Relaxed structures from a DFT study of interstitial H near the interface of Hf0.5Zr0.5O2/SiO2 on Si(001)

They can include metastable forms and reference structures, such as a clean host or a free molecule. Learned potentials proposed many of the starting structures, and made any amorphous part.

A periodic cell (H9Hf34O260Si244Zr32, net moment 1 μB), relaxed in HSE06:
579
Lattice="10.8885 10.8885 0 -10.8885 10.8885 0 1.0861 -0.355 38.0228" pbc="T T T"
O -2.563 8.128 0.212
O -8.061 13.625 0.158
O 2.873 13.617 0.156
O -2.57 19.011 0.215
Si -1.425 9.286 0.258
Si -6.881 14.744 0.296
Si 4.046 14.743 0.292
Si -1.42 20.156 0.267
Si 1.581 1.726 0.424
Si 2.005 7.07 0.38
Si -6.783 9.399 0.438
Si 4.115 9.396 0.439
Si 1.616 12.619 0.428
Si 2.014 17.943 0.383
Si -3.678 6.985 0.501
Si -3.469 12.747 0.531
Si -3.685 17.87 0.504
Si -1.709 3.581 0.625
Si 7.512 12.688 0.585
Si -1.655 14.499 0.676
Si 0.243 8.167 1.549
Si -8.066 10.948 1.633
Si 2.841 10.948 1.635
Si 0.247 19.034 1.552
Si 3.015 5.473 1.722
Si 8.488 10.907 1.721
Si -2.398 10.952 1.68
Si -5.268 13.675 1.684
Si 5.681 13.675 1.671
Si 3.046 16.356 1.725
Si -2.573 5.397 1.807
Si -5.243 8.21 1.751
Si 5.638 8.195 1.759
Si -2.58 16.295 1.819
Si 0.097 2.765 1.865
Si 0.162 13.65 1.898
Si -1.097 6.808 2.999
Si -9.362 9.534 3.006
Si 1.532 9.542 3.005
Si -3.84 9.603 3.032
Si -6.635 12.264 3.008
Si 4.282 12.274 2.991
Si -1.091 17.686 3.012
Si 1.556 4.164 3.074
Si -6.533 6.814 3.132
Si 4.34 6.803 3.131
Si 7.041 9.573 3.054
Si 1.601 15.059 3.098
Si -1.105 1.295 3.201
Si -3.957 4.118 3.165
Si -1.101 12.191 3.187
Si -3.961 14.987 3.151
Si -2.537 2.715 4.443
Si 0.213 5.498 4.444
Si -7.971 8.196 4.39
Si -2.479 8.185 4.366
Si 2.914 8.197 4.39
Si -5.252 10.92 4.39
Si 5.639 10.92 4.392
Si -7.97 13.637 4.393
Si -2.535 13.602 4.435
Si 2.953 13.634 4.403
Si -2.477 19.058 4.38
Si -5.237 5.478 4.543
Si -10.631 10.84 4.503
Si 0.257 10.845 4.495
Si -5.242 16.357 4.532
Si 0.226 16.379 4.452
Si -1.154 4.1 5.777
Si 4.256 4.088 5.806
Si 7.059 6.837 5.805
Si -3.824 6.851 5.803
Si 1.571 6.851 5.784
Si -6.597 9.548 5.765
Si -1.147 9.506 5.798
Si 4.289 9.549 5.764
Si -9.286 12.265 5.797
Si -3.902 12.259 5.782
Si 1.609 12.267 5.79
Si 6.987 12.259 5.787
Si -1.152 14.983 5.775
Si 4.269 14.98 5.82
Si 1.576 17.741 5.788
Si -1.148 20.391 5.804
Si 0.212 2.736 7.139
Si 2.914 5.479 7.139
Si -5.223 8.198 7.142
Si 5.664 8.195 7.139
Si -2.522 10.893 7.116
Si 8.367 10.892 7.12
Si -5.247 13.624 7.143
Si 0.217 13.622 7.136
Si 2.917 16.368 7.144
Si -2.492 5.461 7.166
Si 0.21 8.166 7.168
Si -7.932 10.913 7.163
Si 2.955 10.912 7.163
Si 5.649 13.624 7.153
Si -2.492 16.342 7.166
Si 0.212 19.053 7.172
Si -1.171 1.37 8.482
Si -3.88 4.093 8.505
Si 1.564 4.122 8.493
Si -6.589 6.818 8.497
Si -1.141 6.815 8.54
Si 4.298 6.817 8.494
Si -9.312 9.537 8.503
Si 1.575 9.536 8.501
Si -3.858 9.555 8.505
Si 7.029 9.552 8.505
Si -6.571 12.275 8.527
Si -1.169 12.257 8.478
Si 4.317 12.274 8.528
Si -3.885 14.977 8.5
Si 1.564 15.01 8.494
Si -1.142 17.701 8.54
Si 2.956 2.792 9.841
Si 0.172 10.876 9.831
Si 11.061 10.877 9.832
Si 2.955 13.68 9.842
Si 0.214 5.45 9.89
Si -5.237 5.454 9.867
Si 5.651 5.453 9.864
Si -7.932 8.189 9.863
Si -2.519 8.185 9.882
Si 2.955 8.188 9.862
Si 8.369 8.184 9.882
Si -5.191 10.92 9.874
Si 5.697 10.919 9.874
Si -2.537 13.603 9.858
Si 8.353 13.605 9.862
Si 0.213 16.337 9.89
Si 1.564 1.387 11.077
Si 1.563 12.275 11.077
Si -1.198 4.093 11.202
Si -3.897 6.824 11.224
Si 1.589 6.829 11.222
Si 6.99 6.824 11.222
Si -6.529 9.541 11.203
Si 4.358 9.541 11.202
Si -1.2 14.98 11.2
Si 1.588 17.717 11.221
Si 4.319 4.114 11.274
Si -1.18 9.546 11.268
Si 9.709 9.546 11.267
Si -3.859 12.255 11.291
Si 7.029 12.255 11.291
Si 4.318 15.002 11.275
Si 0.178 2.662 12.439
Si -7.918 10.981 12.405
Si 2.97 10.981 12.405
Si 0.176 13.549 12.438
Si -2.548 5.471 12.578
Si 2.968 5.525 12.61
Si -5.203 8.188 12.638
Si 0.222 8.181 12.581
Si 5.685 8.187 12.637
Si -2.549 16.359 12.577
Si 2.968 16.414 12.611
Si 0.222 19.07 12.581
Si -2.555 10.858 12.701
Si 8.334 10.858 12.701
Si -5.209 13.627 12.662
Si 5.679 13.627 12.663
Si 1.535 4.052 13.711
Si -9.218 9.613 13.746
Si 1.67 9.613 13.747
Si 1.533 14.94 13.71
Si -1.157 6.825 13.932
Si -6.608 12.211 13.93
Si -1.101 12.219 13.932
Si 4.28 12.211 13.931
Si 9.788 12.219 13.932
Si -1.157 17.713 13.931
Si -3.875 15.021 14.029
Si 7.014 15.021 14.029
Si -6.633 6.931 14.055
Si 4.255 6.931 14.055
Si -3.881 9.487 14.155
Si 7.008 9.487 14.154
Si 2.624 2.528 15.072
Si 0.046 5.188 15.068
Si 2.623 13.417 15.071
Si 0.045 16.076 15.067
Si 0.565 0.194 15.165
Si -2.163 2.976 15.193
Si -7.606 8.788 15.221
Si 3.282 8.788 15.221
Si -5.788 10.412 15.232
Si 5.101 10.412 15.231
Si 0.565 11.082 15.166
Si -2.164 13.865 15.193
Si -5.032 5.777 15.323
Si 5.856 5.777 15.323
Si -2.643 7.854 15.472
Si 8.245 7.854 15.471
O 1.565 1.405 15.601
O 1.564 12.293 15.601
O -1.047 4.093 15.667
O -1.048 14.981 15.667
O -3.822 6.774 15.772
O 7.066 6.774 15.772
H 0.83 5.812 16.155
H 0.829 16.701 16.154
O 3.048 3.334 16.416
O 3.047 14.223 16.415
O -2.718 13.102 16.527
O 8.171 13.102 16.527
O 0.327 10.264 16.569
H -5.508 10.84 16.632
H 5.381 10.839 16.632
O 0.327 21.152 16.568
O 5.128 5.414 16.733
O 2.503 8.673 16.692
O 5.128 16.303 16.733
O 2.503 19.561 16.691
O -1.973 8.112 16.958
O -1.972 19 16.957
Si 1.299 9.382 17.541
Si 1.299 20.27 17.541
O -4.414 14.451 17.923
O 6.474 14.452 17.922
Si 2.583 3.401 17.963
O -0.846 5.944 18.002
Si -3.026 13.628 18.025
Si 7.863 13.628 18.024
Si 2.583 14.289 17.962
O -0.846 16.833 18.002
O 1.067 4.009 18.084
Si 5.313 4.662 18.141
O 1.067 14.898 18.085
Si 5.313 15.55 18.141
Si -1.092 7.533 18.203
O 0.346 8.27 18.225
Si -1.092 18.421 18.203
O 0.346 19.159 18.225
O -1.666 3.508 18.5
O -1.666 14.396 18.5
O 3.823 4.223 18.637
Si -0.387 4.524 18.649
O -8.237 12.812 18.586
O 2.651 12.812 18.586
O 3.823 15.111 18.636
Si -0.387 15.412 18.65
O -8.911 10.28 18.702
O 1.978 10.28 18.703
O -3.416 12.418 18.995
O 7.472 12.418 18.995
O -4.957 5.586 19.318
O 5.931 5.586 19.319
Si -8.828 11.666 19.54
Si 2.061 11.666 19.54
O -1.86 7.775 19.639
O -1.861 18.663 19.639
O 0.553 1.263 19.916
O 0.553 12.152 19.916
O -4.242 10.114 20.003
O 6.646 10.114 20.003
O -0.171 4.761 20.224
O -0.171 15.649 20.224
Si -3.365 11.465 20.285
Si 7.523 11.465 20.285
O -1.775 11.158 20.483
O 9.113 11.158 20.483
Si -4.517 5.226 20.836
Si -4.517 16.114 20.836
O -7.959 11.507 20.885
O 2.929 11.508 20.886
Si -0.508 1.04 21.087
O -3.069 4.585 21.117
Si -0.508 11.929 21.087
O -3.069 15.473 21.117
Si -1.683 8.019 21.237
Si -1.683 18.907 21.237
Hf -4.893 8.829 21.33
Hf 5.996 8.829 21.33
O -4.531 6.699 21.529
O 6.358 6.699 21.53
O -5.607 15.08 21.48
O 5.281 15.08 21.48
O -0.507 8.971 21.612
O -0.507 19.86 21.612
O 3.259 5.789 21.72
O -3.824 12.131 21.673
O 7.064 12.131 21.672
O 3.259 16.678 21.72
Zr -1.166 4.492 21.841
Zr -1.166 15.381 21.842
O -0.858 2.43 21.916
O -6.737 8.265 21.94
O 4.152 8.264 21.941
O -0.858 13.319 21.916
O -3.028 8.598 22.046
O 7.861 8.598 22.046
O -1.558 6.617 22.096
O -1.558 17.505 22.096
O 2.856 3.179 22.209
Si 3.893 4.397 22.244
O 1.56 7.718 22.199
O 2.855 14.067 22.21
Si 3.893 15.286 22.244
O 1.56 18.606 22.2
O 0.141 0.301 22.376
Si 3.025 7.214 22.426
O 0.141 11.19 22.377
Si 3.025 18.103 22.427
O -5.46 10.282 22.622
O 5.429 10.282 22.621
Hf -7.754 11.959 22.798
Hf 3.135 11.96 22.799
O 0.394 4.811 23.187
Zr 0.696 9.252 23.16
O 0.395 15.7 23.188
Zr 0.695 20.14 23.161
O -8.299 9.998 23.313
O 2.59 9.998 23.312
Zr -3.304 6.662 23.366
Zr -3.303 17.551 23.367
Hf -4.307 11.77 23.568
Hf 6.582 11.769 23.568
O -6.006 12.836 23.609
O 4.883 12.836 23.609
O 1.589 1.847 23.76
O 1.589 12.735 23.761
O 3.845 4.62 23.899
O -4.421 5.044 23.872
O 3.844 15.509 23.899
O -4.421 15.932 23.873
Hf -0.453 1.574 23.982
O -2.034 4.9 23.973
Hf -0.453 12.463 23.982
O -2.479 12.893 24.041
O 8.409 12.893 24.04
O -2.033 15.788 23.974
O 3.347 7.229 24.096
O -5.009 7.634 24.103
O 5.88 7.633 24.103
O 3.346 18.118 24.096
Hf 1.847 3.852 24.222
Zr -6.447 9.225 24.173
Zr 4.442 9.225 24.172
Hf 1.847 14.741 24.223
O 0.582 7.854 24.718
O 0.582 18.742 24.719
Zr -0.462 6.047 24.781
O -2.165 7.467 24.834
O -0.258 10.662 24.795
O 10.631 10.661 24.795
Zr -0.462 16.935 24.783
O -2.165 18.355 24.835
O -4.648 10.186 24.941
O 6.24 10.186 24.941
Hf 5.04 5.948 25.043
Hf 5.04 16.837 25.043
O -7.178 11.232 25.128
O 3.711 11.233 25.128
Zr -3.381 14.531 25.073
Zr 7.508 14.531 25.072
O 0.113 3.087 25.308
O 0.113 13.976 25.309
O 1.386 5.502 25.498
O 1.385 16.39 25.5
O -4.317 12.6 25.566
O 6.571 12.6 25.566
Zr -6.353 13.104 25.769
Zr 4.536 13.104 25.771
O 2.704 3.031 25.948
O 2.705 13.919 25.948
O -5.304 14.933 25.983
O 5.585 14.932 25.983
Hf 2.15 7.337 26.068
O -7.187 8.789 26.082
O 3.702 8.789 26.081
Hf 2.149 18.226 26.069
O -4.185 6.287 26.38
O 6.703 6.289 26.381
O 3.759 6.061 26.57
O -2.263 9.769 26.586
O 8.627 9.768 26.586
O 3.758 16.95 26.57
O -1.099 6.014 26.658
O -1.1 16.903 26.661
Hf -2.584 7.594 26.841
Hf 8.305 7.595 26.843
Hf -0.353 10.459 26.842
Hf 10.536 10.459 26.842
Zr -4.058 10.652 26.812
Zr 6.832 10.653 26.812
O 1.466 0.795 26.926
O 1.27 9.138 26.935
O 1.465 11.684 26.927
O 1.27 20.026 26.936
O -2.903 3.763 26.97
Zr -7.863 10.487 26.974
Zr 3.025 10.487 26.973
O -2.903 14.653 26.972
O -0.947 1.485 27.122
O -0.947 12.373 27.122
Hf 0.929 2.734 27.212
Hf 0.928 13.621 27.212
O -6.18 11.8 27.4
O 4.71 11.798 27.4
O -4.364 8.819 27.624
O 6.527 8.82 27.627
Zr -4.391 4.937 27.95
Zr -4.391 15.828 27.952
O 1.896 6.89 28.109
O -0.926 7.93 28.105
O 1.897 17.778 28.11
O -0.926 18.818 28.108
O -3.616 12.046 28.233
O 7.273 12.046 28.234
O -0.499 3.935 28.264
O -0.5 14.824 28.266
O 2.245 3.777 28.392
O 2.245 14.664 28.392
Hf -2.014 13.409 28.458
Hf 8.875 13.41 28.458
O -5.976 14.566 28.515
O 4.912 14.563 28.514
Zr 3.354 5.487 28.562
O -2.863 6.182 28.602
Zr 3.353 16.373 28.56
O -2.864 17.074 28.607
Hf -0.93 5.876 28.819
Hf -0.932 16.764 28.822
O -5.686 6.415 28.912
O 5.204 6.418 28.915
O -0.274 10.342 28.932
O 10.615 10.343 28.932
O -8.118 9.716 28.955
O 2.772 9.715 28.953
Zr 0.821 8.526 29.052
Zr 0.819 19.414 29.054
Zr -5.283 12.788 29.265
Zr 5.605 12.786 29.266
O 0.912 1.878 29.44
O 0.913 12.766 29.442
Hf -5.115 8.343 29.457
Hf 5.777 8.346 29.462
O -3.593 14.364 29.481
O 7.295 14.364 29.48
O -5.483 10.475 29.699
O 5.405 10.476 29.703
O -7.151 12.401 29.963
O 3.737 12.4 29.965
O 0.181 6.944 30.192
O 0.181 17.83 30.195
Hf 2.355 2.97 30.281
O -1.638 12.767 30.341
O 9.251 12.768 30.341
Hf 2.356 13.858 30.282
O 2.902 5.101 30.447
O 2.9 15.989 30.447
O -3.511 8.202 30.45
O 7.379 8.223 30.463
Hf -7.273 10.373 30.592
Hf 3.612 10.372 30.593
Zr -0.006 11.383 30.659
Zr 10.883 11.384 30.658
O -1.337 4.665 30.826
O -1.338 15.55 30.834
O -6.462 8.489 30.976
O 4.426 8.49 30.976
O 0.898 9.368 30.965
O 0.89 20.254 30.968
O -5.044 13.402 31.33
O 5.847 13.402 31.33
Zr -2.969 14.144 31.485
Zr 7.92 14.145 31.486
O 1.969 0.859 31.678
O 1.06 3.694 31.733
O 1.969 11.749 31.685
O 1.061 14.581 31.737
Si -0.303 4.507 32.045
Si -3.169 8.422 32.009
Si 7.72 8.425 32.025
O 3.505 3.384 32.147
O 3.508 14.273 32.145
Si -0.303 15.391 32.052
O -3.801 4.953 32.175
Hf 0.28 7.87 32.22
O -3.804 15.838 32.177
Hf 0.278 18.755 32.224
O 2.409 7.22 32.338
O -1.707 7.873 32.271
O 2.408 18.107 32.34
O -1.708 18.755 32.279
O -3.416 9.974 32.36
O 7.477 9.971 32.402
O -1.006 11.013 32.37
O 9.886 11.016 32.373
Zr 2.52 5.191 32.553
Si -6.058 13.493 32.602
Si 4.832 13.496 32.602
Zr 2.519 16.078 32.553
O 0.349 5.823 32.699
O -3.076 12.61 32.715
O 7.814 12.612 32.719
O 0.349 16.708 32.705
O -7.667 9.849 32.771
O 3.226 9.851 32.773
O -4.362 7.616 32.851
O 6.523 7.612 32.856
O 4.752 5.972 33.048
Hf -6.817 7.966 33.035
Hf 4.072 7.966 33.035
Si -2.483 11.146 33.002
Si 8.415 11.153 33.018
O -6.624 12.013 32.977
O 4.267 12.017 32.982
O 4.755 16.863 33.045
Si -8.134 11.37 33.071
Si 2.759 11.372 33.076
O -1.099 3.605 33.167
Si -4.489 5.968 33.191
Si 6.396 5.963 33.194
O -1.098 14.487 33.174
O -5.46 14.204 33.941
O 5.432 14.212 33.938
O 0.307 8.723 34.011
O 0.305 19.601 34.019
O 1.93 0.787 34.39
O 1.941 11.675 34.4
O 2.451 5.241 34.508
O 2.457 16.126 34.508
O -3.683 5.858 34.602
O -2.659 10.938 34.617
O 8.262 10.973 34.639
O -3.686 16.739 34.605
Si -0.888 3.448 34.824
Si -0.89 14.311 34.829
O 3.429 7.653 34.897
O 3.432 18.538 34.899
O 0.634 2.888 35.174
O 0.639 13.772 35.183
O -1.612 7.47 35.335
O -2.059 13.342 35.334
O 8.81 13.403 35.346
O -1.605 18.333 35.341
O 3.49 2.529 35.426
O -1.245 4.916 35.384
Si -0.123 8.154 35.446
O 3.496 13.429 35.429
O -1.267 15.768 35.406
Si 1.962 1.946 35.533
Si 2.461 6.497 35.528
Si 1.971 12.838 35.54
Si -5.775 13.683 35.469
Si 5.119 13.693 35.467
Si 2.469 17.378 35.531
Si -0.121 19.027 35.454
Si -2.388 6.071 35.569
Si -3.074 12.109 35.647
O -4.678 12.47 35.613
O 6.213 12.477 35.609
Si -2.393 16.941 35.578
Si 7.823 12.148 35.654
O 0.954 7.011 35.818
O 0.961 17.888 35.826
O -0.076 9.237 36.685
O -5.459 14.686 36.717
O 5.448 14.697 36.711
O -0.077 20.11 36.694
O 1.87 1.251 36.993
O 2.887 5.933 36.992
O 1.89 12.15 37.005
O 2.897 16.81 36.992
O -3.009 6.016 37.068
O -2.74 11.618 37.145
O -3.022 16.903 37.073
H -5.058 9.619 37.247
O 8.159 11.699 37.157
H -0.141 3.642 37.317
H 5.85 9.614 37.254
H -0.123 14.485 37.336
H -2.312 13.907 37.922
O -6.781 7.914 37.992
O 4.111 7.918 37.987
